Relaxed structures from a DFT study of the aqueous equilibrium [MnCl3(H2O)2]⁻ ⇌ [MnCl3(OH)]²⁻ + H2O + H⁺

They can include metastable forms and fragments. Learned potentials proposed many of the starting structures.

A dissolved species (3 Cl, 2 H, 1 Mn and 1 O atoms, charge -1, sextet), relaxed in B3LYP-D4 in a continuum of water:
7
pbc="F F F"
Mn -0.278 -0.771 0.168
Cl -2.232 -0.17 1.364
Cl 1.411 -1.784 1.48
Cl -0.686 -1.779 -1.934
O 0.667 1.117 -0.4
H 0.167 1.689 -1.005
H 0.951 1.697 0.327

A dissolved species (3 Cl, 4 H, 1 Mn and 2 O atoms, charge -1, sextet), relaxed in B3LYP-D4 in a continuum of water:
10
pbc="F F F"
Mn -0.153 -0.188 -0.196
Cl -1.4 1.537 0.955
Cl 2.225 -0.546 0.085
Cl -1.345 -1.628 -1.694
O -0.487 -1.526 1.66
O 0.367 1.386 -1.807
H 0.368 -1.776 2.047
H 1.331 1.495 -1.857
H -0.936 -1.012 2.352
H 0.029 2.258 -1.545

A dissolved species (3 Cl, 2 H, 1 Mn and 1 O atoms, charge -1, sextet), relaxed in B3LYP-D4 in a continuum of water:
7
pbc="F F F"
Mn 0.333 -0.673 -0.38
Cl 0.8 -1.951 1.557
Cl -1.432 -1.493 -1.726
Cl 2.244 0.076 -1.556
O -0.526 1.203 0.357
H 0.002 1.689 1.012
H -1.42 1.149 0.735

A dissolved species (3 Cl, 4 H, 1 Mn and 2 O atoms, charge -1, sextet), relaxed in B3LYP-D4 in a continuum of water:
10
pbc="F F F"
Mn 0.089 0.091 0.103
Cl -0.927 1.913 1.302
Cl 2.425 -0.36 0.462
Cl -1.224 -1.258 -1.422
O -0.409 -1.472 1.74
O 0.479 1.535 -1.666
H -0.933 -2.188 1.343
H 0.113 2.413 -1.469
H 0.405 -1.902 2.051
H -0.017 1.229 -2.444

A dissolved species (3 Cl, 4 H, 1 Mn and 2 O atoms, charge -1, sextet), relaxed in B3LYP-D4 in a continuum of water:
10
pbc="F F F"
Mn -0.753 -0.452 -0.122
Cl -2.167 -0.72 -2.094
Cl -2.119 0.838 1.392
Cl -0.161 -2.711 0.491
O 1.046 0.175 1.331
O 0.674 0.61 -1.45
H 1.211 1.321 -1.064
H 1.366 -0.663 1.704
H 0.288 0.974 -2.263
H 0.615 0.627 2.076

A dissolved species (3 Cl, 6 H, 1 Mn and 3 O atoms, charge -1, sextet), relaxed in B3LYP-D4 in a continuum of water:
13
pbc="F F F"
Mn -0.601 0.388 -0.235
Cl 1.619 1.631 -0.573
Cl -2.226 -1.382 0.365
Cl -2.086 2.012 -1.328
O 1.014 -1.023 0.868
O -0.017 -0.769 -2.123
O -0.71 1.363 1.829
H -0.131 -1.73 -2.044
H 0.093 1.888 1.983
H 1.805 -0.558 0.539
H 0.928 -0.639 -2.308
H -0.737 0.726 2.56
H 1.048 -1.905 0.467

A dissolved species (3 Cl, 4 H, 1 Mn and 2 O atoms, charge -1, sextet), relaxed in B3LYP-D4 in a continuum of water:
10
pbc="F F F"
Mn -0.386 0.805 0.219
Cl -0.233 2.487 -1.562
Cl 0.896 1.89 1.99
Cl -2.701 0.59 0.822
O -0.209 -0.637 -1.536
O 0.362 -1.115 1.252
H 0.5 -1.3 -1.535
H -0.047 -0.087 -2.322
H 0.823 -1.796 0.736
H 0.994 -0.837 1.935

A dissolved species (3 Cl, 2 H, 1 Mn and 1 O atoms, charge -1, sextet), relaxed in B3LYP-D4 in a continuum of water:
7
pbc="F F F"
Mn 0.144 0.804 0.18
Cl 1.742 0.814 1.925
Cl -1.978 1.696 0.728
Cl 0.982 1.481 -1.929
O -0.298 -1.329 -0.015
H -1.033 -1.565 -0.607
H 0.441 -1.901 -0.281

A dissolved species (3 Cl, 4 H, 1 Mn and 2 O atoms, charge -1, sextet), relaxed in B3LYP-D4 in a continuum of water:
10
pbc="F F F"
Mn -0.301 -0.061 -0.006
Cl 0.704 0.218 2.179
Cl -2.654 -0.509 -0.073
Cl 0.888 0.096 -2.112
O -0.544 2.238 -0.085
O 0.326 -2.281 0.048
H -0.047 2.603 -0.836
H 0.949 -2.458 -0.676
H -0.139 2.64 0.701
H 0.818 -2.485 0.86

A dissolved species (3 Cl, 6 H, 1 Mn and 3 O atoms, charge -1, sextet), relaxed in B3LYP-D4 in a continuum of water:
13
pbc="F F F"
Mn 0.627 -0.284 0.306
Cl 2.144 1.39 1.319
Cl 2.076 -1.56 -1.241
Cl 0.133 -1.878 2.148
O -1.182 -1.274 -0.819
O -1.163 0.947 1.221
O 0.311 1.285 -1.4
H 0.905 2.022 -1.177
H -0.791 1.758 1.605
H -1.537 -1.933 -0.2
H -0.786 -1.801 -1.533
H -1.418 0.41 1.991
H 0.679 0.918 -2.221

A dissolved species (3 Cl, 6 H, 1 Mn and 3 O atoms, charge -1, sextet), relaxed in B3LYP-D4 in a continuum of water:
13
pbc="F F F"
Mn -0.403 -0.118 0.74
Cl 0.977 -1.439 2.315
Cl -0.522 2.162 1.761
Cl -2.678 -1.002 1.067
O 1.628 0.773 -0.135
O -1.175 0.874 -1.229
O 0.128 -1.769 -0.814
H -2.102 0.604 -1.334
H 2.361 0.278 0.265
H 0.714 -2.39 -0.351
H 1.635 1.632 0.323
H 0.657 -1.434 -1.557
H -1.22 1.829 -1.053

A dissolved species with 12 outer waters (3 Cl, 28 H, 1 Mn and 14 O atoms, charge -1, sextet), relaxed in B3LYP-D4 in a continuum of water:
46
pbc="F F F"
Mn 0.326 -0.839 0.802
Cl -1.225 0.838 1.831
Cl 2.685 -0.254 1.348
Cl -0.042 -2.865 -0.535
O 0.22 -2.063 2.622
O 0.303 0.37 -1.029
H 0.541 -1.564 3.407
H 0.95 0.083 -1.736
H -0.676 -2.427 2.848
H 0.501 1.332 -0.894
O -1.946 3.154 -0.286
H -2.468 2.802 -1.023
H -1.849 2.397 0.33
O 1.491 2.716 1.936
H 0.617 2.335 2.144
H 2.048 1.923 1.803
O 1.583 -0.454 4.433
H 1.103 0.362 4.644
H 2.123 -0.222 3.653
O 2.643 2.579 -2.737
H 1.957 2.825 -2.074
H 2.431 3.1 -3.526
O -3.156 -1.993 -0.847
H -2.281 -2.413 -0.722
H -2.938 -1.181 -1.357
O -2.24 -3.089 3.081
H -2.838 -2.441 2.623
H -2.513 -3.074 4.011
O -2.123 0.143 -2.283
H -2.471 0.999 -2.572
H -1.278 0.334 -1.806
O -3.702 -1.232 1.721
H -3.568 -1.509 0.779
H -3.072 -0.492 1.83
O 0.789 3.05 -0.735
H 1.102 3.054 0.201
H -0.175 3.245 -0.681
O 2.127 -0.143 -2.912
H 2.837 -0.62 -2.424
H 2.409 0.801 -2.935
O -0.85 -2.027 -3.602
H -1.357 -1.23 -3.343
H -0.504 -2.347 -2.747
O 3.942 -1.531 -1.335
H 4.871 -1.271 -1.436
H 3.674 -1.163 -0.468

A dissolved species with 12 outer waters (3 Cl, 28 H, 1 Mn and 14 O atoms, charge -1, sextet), relaxed in B3LYP-D4 in a continuum of water:
46
pbc="F F F"
Mn 0.684 0.261 -1.294
Cl -1.174 1.907 -1.296
Cl 2.937 0.649 -0.315
Cl 0.58 -1.981 -2.284
O -0.036 -0.484 0.656
O 1.31 1.113 -3.241
H 0.716 -0.889 1.15
H 2.269 0.966 -3.424
H -0.505 0.081 1.326
H 1.156 2.084 -3.329
O 4.005 0.56 -3.351
H 4.575 1.298 -3.618
H 3.998 0.59 -2.374
O -1.667 -2.741 1.038
H -1.124 -1.931 0.907
H -2.076 -2.868 0.156
O -3.577 -0.681 1.82
H -3.685 -0.418 0.874
H -3.044 -1.499 1.751
O -0.665 3.243 1.621
H -0.798 2.958 0.696
H 0.265 2.977 1.826
O -2.495 -2.552 -1.642
H -2.904 -3.175 -2.263
H -1.582 -2.409 -1.973
O -3.668 -0.126 -0.894
H -3.295 -0.974 -1.226
H -2.954 0.525 -1.037
O 1.874 2.33 2.27
H 1.657 1.57 2.86
H 2.23 1.907 1.464
O 0.949 -3.775 0.412
H 0.035 -3.628 0.734
H 0.944 -3.325 -0.458
O 2.133 -1.73 1.841
H 2.737 -1.274 1.228
H 1.834 -2.546 1.367
O 0.606 3.777 -3.215
H -0.134 3.516 -2.632
H 0.181 4.095 -4.026
O -1.381 0.768 2.639
H -1.353 1.707 2.345
H -2.258 0.385 2.395
O 1.09 0.111 3.794
H 0.164 0.229 3.495
H 1.442 -0.602 3.225

A dissolved species with 12 outer waters (3 Cl, 30 H, 1 Mn and 15 O atoms, charge -1, sextet), relaxed in B3LYP-D4 in a continuum of water:
49
pbc="F F F"
Mn -1.246 0.022 0.903
Cl 0.335 -1.191 2.551
Cl -1.686 2.017 2.442
Cl -3.267 -1.358 1.529
O 0.594 1.056 -0.005
O -2.375 1.079 -0.684
O -0.794 -1.466 -0.799
H -2.998 0.54 -1.219
H 1.453 0.722 0.34
H -0.267 -2.22 -0.444
H 0.573 2.031 0.138
H -0.216 -1.045 -1.477
H -1.932 1.744 -1.263
O 2.866 -0.345 0.846
H 2.822 -1.027 0.13
H 2.272 -0.684 1.548
O 2.428 3.623 2.036
H 3.064 3.118 1.477
H 2.062 2.951 2.657
O 0.482 -3.582 0.436
H 0.546 -3.035 1.246
H -0.429 -3.965 0.47
O -1.055 3.126 -1.966
H -0.397 2.838 -2.616
H -0.53 3.419 -1.19
O 1.178 1.769 3.715
H 0.255 1.945 3.425
H 1.291 0.832 3.469
O 0.176 3.733 0.506
H -0.493 3.427 1.154
H 1.014 3.819 1.034
O -4.307 -0.781 -1.462
H -4.209 -0.978 -0.507
H -3.852 -1.54 -1.886
O 4.14 2.072 0.488
H 3.712 1.192 0.601
H 4.035 2.281 -0.452
O 2.521 -2.203 -1.167
H 1.846 -2.776 -0.755
H 2.018 -1.602 -1.752
O 0.98 -0.131 -2.42
H 0.664 0.28 -3.238
H 0.88 0.541 -1.706
O -2.231 -4.22 0.419
H -2.545 -3.405 0.865
H -2.425 -4.037 -0.523
O -2.662 -2.958 -2.132
H -1.942 -2.395 -1.754
H -2.348 -3.234 -3.006

A dissolved species with 12 outer waters (3 Cl, 30 H, 1 Mn and 15 O atoms, charge -1, sextet), relaxed in B3LYP-D4 in a continuum of water:
49
pbc="F F F"
Mn -0.911 0.476 0.936
Cl 0.758 -0.273 2.781
Cl -1.423 2.832 1.856
Cl -2.829 -0.784 1.954
O 0.828 1.699 0.006
O -2.059 0.957 -0.921
O -0.249 -1.193 -0.408
H -2.917 0.482 -1.015
H 1.717 1.299 0.201
H 0.284 -1.893 0.048
H 0.798 2.52 0.525
H 0.274 -0.886 -1.2
H -2.212 1.909 -1.111
O 0.419 2.467 -2.554
H 1.148 3.013 -2.884
H 0.665 2.235 -1.623
O 3.773 2.935 2.073
H 2.9 3 2.535
H 3.785 3.675 1.447
O 3.63 -0.494 -1.661
H 3.543 -0.097 -0.763
H 4.282 0.057 -2.119
O 1.384 2.781 3.426
H 0.565 3.069 2.971
H 1.304 1.805 3.387
O -2.233 -2.543 -1.741
H -1.963 -2.577 -2.671
H -1.504 -2.063 -1.27
O -1.568 -3.753 1.938
H -1.983 -4.186 1.154
H -1.97 -2.859 1.966
O -1.846 3.701 -1.284
H -1.585 3.7 -0.342
H -1.029 3.466 -1.774
O 0.967 -3.051 1.17
H 1.16 -2.347 1.82
H 0.084 -3.394 1.463
O -4.209 -0.777 -0.92
H -4.02 -0.861 0.038
H -3.62 -1.458 -1.32
O 3.153 0.586 0.825
H 2.646 0.121 1.521
H 3.495 1.41 1.26
O 1.057 -0.384 -2.622
H 0.831 0.557 -2.766
H 2.006 -0.38 -2.347
O -2.686 -4.854 -0.348
H -2.511 -4.078 -0.935
H -2.13 -5.566 -0.698

A dissolved species (3 Cl, 1 H, 1 Mn and 1 O atoms, charge -2, sextet), relaxed in B3LYP-D4 in a continuum of water:
6
pbc="F F F"
Mn -0.14 0.282 0.189
Cl -2.428 1.065 0.191
Cl 1.338 2.006 -0.659
Cl 0.544 -0.308 2.435
O -0.094 -1.321 -1.024
H 0.78 -1.724 -1.132

A dissolved species (3 Cl, 1 H, 1 Mn and 1 O atoms, charge -2, sextet), relaxed in B3LYP-D4 in a continuum of water:
6
pbc="F F F"
Mn -0.206 0.071 0.293
Cl -0.079 -2.29 0.809
Cl -2.517 0.724 -0.02
Cl 0.743 1.367 2.107
O 0.811 0.449 -1.398
H 1.248 -0.32 -1.79

A dissolved species with 12 outer waters (3 Cl, 25 H, 1 Mn and 13 O atoms, charge -2, sextet), relaxed in B3LYP-D4 in a continuum of water:
42
pbc="F F F"
Mn -2.088 0.404 -0.367
Cl -1.853 -1.943 -0.935
Cl -4.422 0.943 -0.219
Cl -1.076 1.007 1.756
O -1.184 1.426 -1.852
H -1.474 1.091 -2.717
O 1.178 -1.254 2.242
H 1.197 -1.734 1.375
H 0.488 -0.571 2.115
O 2.944 -0.511 -1.137
H 2.403 0.216 -1.528
H 3.178 -0.166 -0.244
O 1.238 -2.416 -0.241
H 0.33 -2.226 -0.556
H 1.825 -1.729 -0.659
O 1.989 -4.975 -0.952
H 1.722 -4.052 -0.727
H 2.105 -4.967 -1.914
O 1.532 2.613 0.595
H 0.714 2.223 0.958
H 1.532 2.323 -0.349
O -0.3 -2.918 3.866
H 0.309 -2.349 3.333
H -0.017 -2.796 4.785
O -2.652 -1.505 3.275
H -1.853 -2.028 3.516
H -2.289 -0.719 2.83
O -1.985 -0.618 -3.947
H -1.917 -1.114 -3.107
H -1.174 -0.845 -4.426
O -1.073 3.972 -1.093
H -0.3 3.952 -0.508
H -1.134 3.038 -1.449
O 3.248 0.542 1.458
H 2.701 1.328 1.229
H 2.603 -0.09 1.844
O 1.4 1.598 -1.969
H 0.387 1.505 -1.97
H 1.62 2.175 -2.715
O -3.46 4.022 0.342
H -3.796 3.115 0.201
H -2.598 4.033 -0.138

A dissolved species with 12 outer waters (3 Cl, 25 H, 1 Mn and 13 O atoms, charge -2, sextet), relaxed in B3LYP-D4 in a continuum of water:
42
pbc="F F F"
Mn -1.632 0.032 0.376
Cl -2.721 -2.137 0.282
Cl -3.231 1.696 -0.268
Cl -0.909 0.376 2.685
O -0.033 0.174 -0.83
H 0.706 -0.433 -0.62
O -1.327 3.641 -2.043
H -1.96 3.084 -1.549
H -0.452 3.33 -1.72
O 0.936 -3.828 -1.306
H 0.148 -3.532 -1.839
H 1.353 -4.543 -1.809
O -2.998 2.825 3.523
H -2.58 3.531 2.977
H -2.464 2.035 3.323
O -1.288 -2.913 -2.534
H -1.074 -2.017 -2.897
H -1.816 -2.722 -1.732
O -0.245 -4.002 1.219
H -1.057 -3.494 1.015
H 0.213 -4.057 0.35
O -1.684 4.709 1.918
H -0.841 4.197 1.814
H -1.432 5.511 2.4
O 0.969 2.555 -0.915
H 0.622 1.595 -0.904
H 1.853 2.522 -1.309
O 2.139 -1.586 -0.216
H 1.798 -2.403 -0.649
H 1.92 -1.705 0.74
O 0.546 3.146 1.719
H 0.766 2.967 0.771
H 0.195 2.296 2.05
O -0.701 -0.349 -3.307
H 0.095 -0.257 -3.852
H -0.411 -0.107 -2.368
O 4.777 -1.061 -0.734
H 3.837 -1.284 -0.522
H 5.301 -1.705 -0.235
O 1.292 -2.026 2.385
H 0.668 -1.294 2.552
H 0.721 -2.766 2.062
